Relaxed point defects in BaTi4O9 (Pmmn)

Each is one defect in a periodic cell, named by the atoms that it adds and removes. Nearby atoms may have rearranged, and its site needn't be the most stable one. Unless it was free, the lattice is the bulk crystal's, which may come from another functional.

One interstitial Ga atom (Ba8GaO72Ti32, charge +3), loosely relaxed in r2SCAN:
113
Lattice="-7.5711 0 6.3231 7.5711 0 6.3231 0 14.571 0" pbc="T T T"
O 0.949 10.916 1.003
Ba 0.94 3.755 1.298
O -0.948 8.721 1.517
O -0.955 13.102 1.515
Ti 0.937 9.132 1.569
Ti 0.96 12.648 1.568
Ti -0.962 0.515 1.884
Ti -0.949 6.734 1.947
O 0.916 0.166 2.187
O 0.943 7.128 2.211
O -0.951 2.211 2.833
O 2.768 2.225 2.892
O -0.945 5.081 2.907
O 2.828 5.1 2.91
O -2.841 9.471 3.423
O 0.943 9.481 3.428
O -2.84 12.277 3.418
O 0.932 12.378 3.449
O -4.731 7.433 4.119
O -0.948 7.433 4.12
O 2.838 7.448 4.117
Ti -2.841 13.918 4.133
O -4.722 14.424 4.071
O -0.96 14.425 4.071
O 2.833 14.435 4.069
Ti -2.839 7.82 4.391
Ti 0.945 7.827 4.395
Ti 4.732 7.839 4.386
Ti 0.91 13.991 4.423
Ti 4.731 14.054 4.399
Ti -4.808 1.934 4.648
Ti -0.875 1.935 4.648
O 4.731 1.479 4.73
O 0.93 1.445 4.83
O -2.841 1.453 4.78
Ti 2.84 1.915 4.787
Ti -4.732 5.425 4.768
Ti -0.948 5.425 4.768
Ti 2.836 5.452 4.77
O -2.84 5.828 4.818
O 0.945 5.848 4.829
O 4.732 5.847 4.807
Ba -4.757 10.819 5.007
Ba -0.922 10.818 5.001
Ba 2.814 10.862 4.986
O -4.786 3.632 5.325
O -0.898 3.632 5.326
O 2.843 3.652 5.332
O -6.62 8.687 5.932
O -2.839 8.679 5.931
O 0.94 8.687 5.933
O 4.732 8.675 5.93
O 4.73 13.24 5.944
O -2.841 13.421 5.94
O -6.596 13.204 5.975
O 0.915 13.204 5.974
Ga -2.84 0.63 6.507
O -4.558 1.301 6.729
O -1.122 1.3 6.73
O 2.877 1.325 6.658
O 6.583 1.325 6.659
O -4.725 5.874 6.732
O -0.953 5.876 6.732
O 2.841 5.88 6.726
O 6.623 5.881 6.726
O -2.836 10.938 7.271
O 0.938 10.916 7.325
O 4.735 10.906 7.273
Ba 4.736 3.727 7.641
Ba 0.944 3.756 7.619
Ba -2.837 3.86 7.77
O -4.732 8.732 7.836
O -0.947 8.732 7.838
O 2.841 8.721 7.839
Ti 4.732 12.64 7.788
O 2.845 13.1 7.839
Ti -2.839 9.132 7.881
Ti 0.955 9.132 7.892
Ti 4.732 9.121 7.889
Ti 0.934 12.647 7.891
O -4.725 13.116 7.898
O -0.956 13.116 7.898
Ti -2.838 12.615 7.958
Ti 2.852 0.516 8.208
Ti 2.841 6.733 8.269
Ti -4.741 6.758 8.261
Ti -0.936 6.757 8.262
Ti -4.85 0.544 8.423
Ti -0.83 0.545 8.424
O 4.731 0.109 8.542
O -2.84 0.186 8.462
O 0.975 0.166 8.511
O -2.839 7.134 8.528
O 0.95 7.128 8.534
O 4.731 7.123 8.535
O -0.878 2.224 9.218
O 2.842 2.21 9.155
O -0.934 5.1 9.234
O 2.838 5.081 9.229
O -2.841 9.498 9.74
O 0.951 9.481 9.751
O -2.84 12.377 9.789
O 0.956 12.378 9.772
O -0.946 7.448 10.44
O -0.943 14.435 10.392
Ti 0.947 7.828 10.718
Ti 0.979 13.991 10.745
Ti -0.951 1.915 11.113
Ti -0.944 5.452 11.094
O 0.96 1.444 11.155
O 0.947 5.849 11.152
Ba -0.921 10.861 11.304
O -0.95 3.652 11.658

One interstitial Ga atom (Ba8GaO72Ti32, charge +1), loosely relaxed in r2SCAN:
113
Lattice="-7.5711 0 6.3231 7.5711 0 6.3231 0 14.571 0" pbc="T T T"
O 0.92 10.916 0.982
Ba 1.078 3.686 1.293
O -0.951 8.729 1.527
Ti 0.955 12.675 1.524
O -0.953 13.11 1.474
Ti 0.936 9.153 1.576
Ti -0.946 0.498 1.879
Ti -0.942 6.731 2.008
O 0.938 0.106 2.154
O 0.929 7.178 2.238
O -0.886 2.204 2.787
O 2.683 2.117 2.864
O -0.937 5.093 2.931
O 2.613 5.192 2.964
O 0.927 9.52 3.45
O 0.923 12.333 3.4
O -2.84 12.387 3.42
O -2.84 9.495 3.45
O -4.727 14.434 4.036
O -0.952 14.434 4.035
O -4.717 7.439 4.109
O -0.962 7.44 4.11
O 2.832 14.373 4.103
O 2.819 7.478 4.202
Ti 0.95 13.956 4.342
Ti 4.732 13.987 4.345
Ti 4.732 7.837 4.41
Ti -2.839 7.852 4.403
Ti 0.917 7.879 4.399
Ti -2.839 14.015 4.35
Ti -4.842 1.859 4.597
Ti -0.837 1.859 4.598
O 4.732 1.478 4.661
O -2.839 1.571 4.75
O 0.954 1.388 4.805
Ti 2.812 1.817 4.787
Ti -4.702 5.405 4.816
Ti -0.975 5.405 4.816
O -2.839 5.831 4.826
O 4.731 5.843 4.778
Ti 2.745 5.525 4.885
O 0.911 5.894 4.896
Ba -4.727 10.921 5.01
Ba -0.951 10.921 5.006
Ba 2.842 10.898 4.995
O -4.859 3.602 5.229
O -0.815 3.602 5.23
O 2.914 3.642 5.188
O -6.597 13.148 5.901
O 0.917 13.148 5.901
O -2.839 13.221 5.919
O 4.732 13.185 5.915
O -2.84 8.648 5.968
O -6.576 8.691 5.957
O 0.898 8.692 5.957
O 4.732 8.677 5.957
Ga -2.842 2.575 6.501
O -4.676 1.282 6.61
O -1.004 1.282 6.61
O 2.877 1.354 6.65
O 6.585 1.355 6.651
O -4.771 5.901 6.728
O -0.909 5.901 6.729
O 2.842 5.831 6.775
O 6.623 5.833 6.775
O -2.837 10.916 7.307
O 0.966 10.916 7.307
O 4.733 10.92 7.329
Ba 0.816 3.685 7.616
Ba 4.731 3.678 7.655
O 2.844 8.729 7.85
Ti 0.937 12.676 7.847
Ti 4.732 12.682 7.845
O -4.733 13.078 7.831
O -0.946 13.08 7.832
O 2.845 13.11 7.796
O -4.73 8.743 7.89
O -0.948 8.743 7.89
Ti 4.731 9.143 7.896
Ti -2.839 9.153 7.906
Ti 0.955 9.153 7.899
Ti -2.839 12.682 7.861
Ti -4.743 0.523 8.211
Ti -0.937 0.524 8.211
Ti 2.837 0.497 8.201
Ti -4.744 6.747 8.264
Ti -0.935 6.747 8.264
Ti 2.835 6.731 8.331
O -2.839 0.137 8.51
O 0.954 0.106 8.478
O 4.732 0.16 8.504
O 4.732 7.131 8.547
O -2.839 7.096 8.579
O 0.963 7.177 8.561
O 2.777 2.204 9.109
O -0.792 2.118 9.189
Ba -2.841 3.781 9.267
O 2.831 5.093 9.254
O -0.722 5.192 9.288
O -2.839 12.348 9.736
O 0.971 12.333 9.724
O -2.839 9.486 9.772
O 0.966 9.519 9.773
O -0.94 14.373 10.427
O -0.927 7.478 10.525
Ti 0.976 7.878 10.722
Ti 0.943 13.956 10.665
O 0.938 1.389 11.129
Ti -0.92 1.817 11.111
Ti -0.852 5.525 11.208
O 0.982 5.892 11.218
Ba -0.95 10.898 11.314
O -1.024 3.642 11.513

One interstitial Ga atom (Ba8GaO72Ti32, charge +2, atomic moments summing to 0.9 μB), loosely relaxed in r2SCAN:
113
Lattice="-7.5711 0 6.3231 7.5711 0 6.3231 0 14.571 0" pbc="T T T"
O 0.954 10.911 0.999
Ba 0.938 3.727 1.295
O -0.949 8.724 1.522
O -0.954 13.09 1.505
Ti 0.936 9.14 1.569
Ti 0.962 12.658 1.562
Ti -0.957 0.512 1.896
Ti -0.949 6.733 1.948
O 0.92 0.156 2.18
O 0.943 7.129 2.213
O -0.95 2.22 2.842
O 2.765 2.226 2.898
O -0.945 5.081 2.905
O 2.826 5.1 2.907
O -2.841 9.475 3.425
O 0.944 9.485 3.43
O -2.841 12.276 3.415
O 0.935 12.374 3.445
O -4.731 7.434 4.117
O -0.948 7.435 4.117
O 2.837 7.45 4.114
Ti -2.841 13.932 4.12
O -4.724 14.432 4.076
O -0.957 14.433 4.076
O 2.829 14.437 4.078
Ti -2.84 7.823 4.39
Ti 0.945 7.831 4.396
Ti 4.732 7.84 4.386
Ti 0.912 13.997 4.415
Ti 4.731 14.053 4.391
Ti -4.808 1.93 4.655
Ti -0.873 1.931 4.655
O 0.924 1.446 4.847
O -2.84 1.452 4.778
O 4.731 1.476 4.755
Ti 2.843 1.906 4.8
Ti -4.732 5.42 4.769
Ti -0.948 5.42 4.77
Ti 2.836 5.445 4.771
O -2.84 5.831 4.814
O 0.944 5.85 4.825
O 4.732 5.847 4.803
Ba -4.758 10.837 5.002
Ba -0.922 10.837 4.998
Ba 2.819 10.884 4.99
O -4.782 3.639 5.332
O -0.902 3.64 5.333
O 2.842 3.663 5.336
O -6.62 8.681 5.936
O -2.839 8.669 5.934
O 0.94 8.681 5.936
O 4.732 8.666 5.933
O 4.731 13.219 5.933
O -2.841 13.413 5.938
O -6.596 13.186 5.961
O 0.916 13.186 5.96
Ga -2.84 0.62 6.503
O -4.546 1.316 6.734
O -1.134 1.314 6.734
O 2.872 1.35 6.674
O 6.589 1.351 6.675
O -4.724 5.881 6.73
O -0.954 5.883 6.73
O 2.839 5.891 6.722
O 6.624 5.893 6.723
O -2.837 10.928 7.256
O 0.932 10.912 7.321
O 4.734 10.901 7.269
Ba 0.947 3.725 7.614
Ba 4.734 3.697 7.628
Ba -2.835 3.837 7.789
O -4.731 8.732 7.839
O -0.948 8.732 7.841
O 2.84 8.724 7.843
Ti 4.732 12.649 7.784
O 2.844 13.089 7.827
Ti -2.839 9.135 7.88
Ti 0.956 9.14 7.892
Ti 4.732 9.129 7.888
Ti -2.839 12.615 7.944
Ti 0.929 12.658 7.884
O -4.724 13.11 7.885
O -0.957 13.111 7.885
Ti 2.848 0.511 8.218
Ti 2.842 6.733 8.269
Ti -4.742 6.756 8.261
Ti -0.937 6.756 8.262
Ti -4.844 0.54 8.427
Ti -0.836 0.541 8.427
O 4.731 0.094 8.518
O -2.84 0.18 8.467
O 0.971 0.156 8.504
O -2.839 7.134 8.531
O 0.949 7.13 8.536
O 4.731 7.126 8.538
O -0.874 2.225 9.223
O 2.841 2.219 9.164
O -0.931 5.1 9.232
O 2.837 5.081 9.227
O -2.841 9.499 9.739
O 0.949 9.486 9.753
O -2.84 12.373 9.783
O 0.954 12.374 9.768
O -0.945 7.45 10.437
O -0.939 14.438 10.401
Ti 0.947 7.831 10.719
Ti 0.978 13.996 10.738
Ti -0.952 1.906 11.125
Ti -0.944 5.445 11.095
O 0.949 5.851 11.149
O 0.966 1.445 11.171
Ba -0.927 10.883 11.309
O -0.948 3.663 11.662
